Relaxed crystal structures

SbF3 (Ama2), relaxed in optB86b-vdW:
{"group": "Ama2", "cell": {"a": 7.188, "b": 7.365, "c": 4.832}, "sites": [["Sb", "4b", 0.25, 0.2109, 0], ["F", "4b", 0.25, 0.4656, 0.1507], ["F", "8c", 0.0678, 0.3047, 0.7208]]}

CsSbF6 (R-3), relaxed in optB86b-vdW:
{"group": "R-3", "cell": {"a": 7.87, "c": 8.042}, "sites": [["Cs", "3a", 0, 0, 0], ["Sb", "3b", 0, 0, 0.5], ["F", "18f", 0.052, 0.2181, 0.6402]]}

LiSbF6 (R-3), relaxed in optB86b-vdW:
{"group": "R-3", "cell": {"a": 5.07, "c": 13.784}, "sites": [["Li", "3a", 0, 0, 0], ["Sb", "3b", 0, 0, 0.5], ["F", "18f", 0.0114, 0.3742, 0.2472]]}

ZnSb2F8 (C2/m), relaxed in optB86b-vdW:
{"group": "C2/m", "cell": {"a": 9.514, "b": 7.043, "c": 5.05, "beta": 108.72}, "sites": [["Zn", "2a", 0, 0, 0], ["Sb", "4i", 0.331, 0, 0.687], ["F", "4i", 0.1289, 0, 0.7361], ["F", "4i", 0.3978, 0, 0.1122], ["F", "8j", 0.1428, 0.1963, 0.237]]}

ZnSb2F8 (P21/c), relaxed in optB86b-vdW:
{"group": "P2_1/c", "cell": {"a": 4.591, "b": 4.942, "c": 14.231, "beta": 79.7}, "sites": [["Zn", "2a", 0, 0, 0], ["Sb", "4e", 0.4055, 0.506, 0.1362], ["F", "4e", 0.2206, 0.1189, 0.1006], ["F", "4e", 0.2931, 0.6594, -0.0213], ["F", "4e", 0.7557, 0.7813, 0.1092], ["F", "4e", 0.3438, 0.8063, 0.2869]]}

Li2SbF5 (Cm), relaxed in optB86b-vdW:
{"group": "Cm", "cell": {"a": 6.899, "b": 6.907, "c": 5.132, "beta": 112.14}, "sites": [["Li", "2a", 0, 0, 0], ["Li", "2a", 0.1492, 0, 0.5478], ["Sb", "2a", 0.5805, 0, 0.3032], ["F", "2a", 0.3239, 0, 0.9166], ["F", "2a", 0.7285, 0, 1.0391], ["F", "2a", 0.9005, 0, 0.6084], ["F", "4b", 0.1317, 0.1945, 0.28]]}

CdSb2F8 (C2/m), relaxed in optB86b-vdW:
{"group": "C2/m", "cell": {"a": 9.879, "b": 7.222, "c": 5.121, "beta": 108.36}, "sites": [["Cd", "2a", 0, 0, 0], ["Sb", "4i", 0.3342, 0, 0.6841], ["F", "4i", 0.1364, 0, 0.7103], ["F", "4i", 0.3957, 0, 0.099], ["F", "8j", 0.1566, 0.2059, 0.2407]]}

CdSb2F8 (C2/c), relaxed in optB86b-vdW:
{"group": "C2/c", "cell": {"a": 7.43, "b": 5.054, "c": 17.317, "beta": 87.74}, "sites": [["Cd", "4e", 0, 0.1824, 0.25], ["Sb", "8f", 0.6339, 0.0987, 0.4102], ["F", "8f", 0.4403, 0.2389, 0.4903], ["F", "8f", 0.7202, -0.0192, 0.2918], ["F", "8f", 0.9186, 0.4233, 0.3663], ["F", "8f", 0.0557, 0.9264, 0.3549]]}
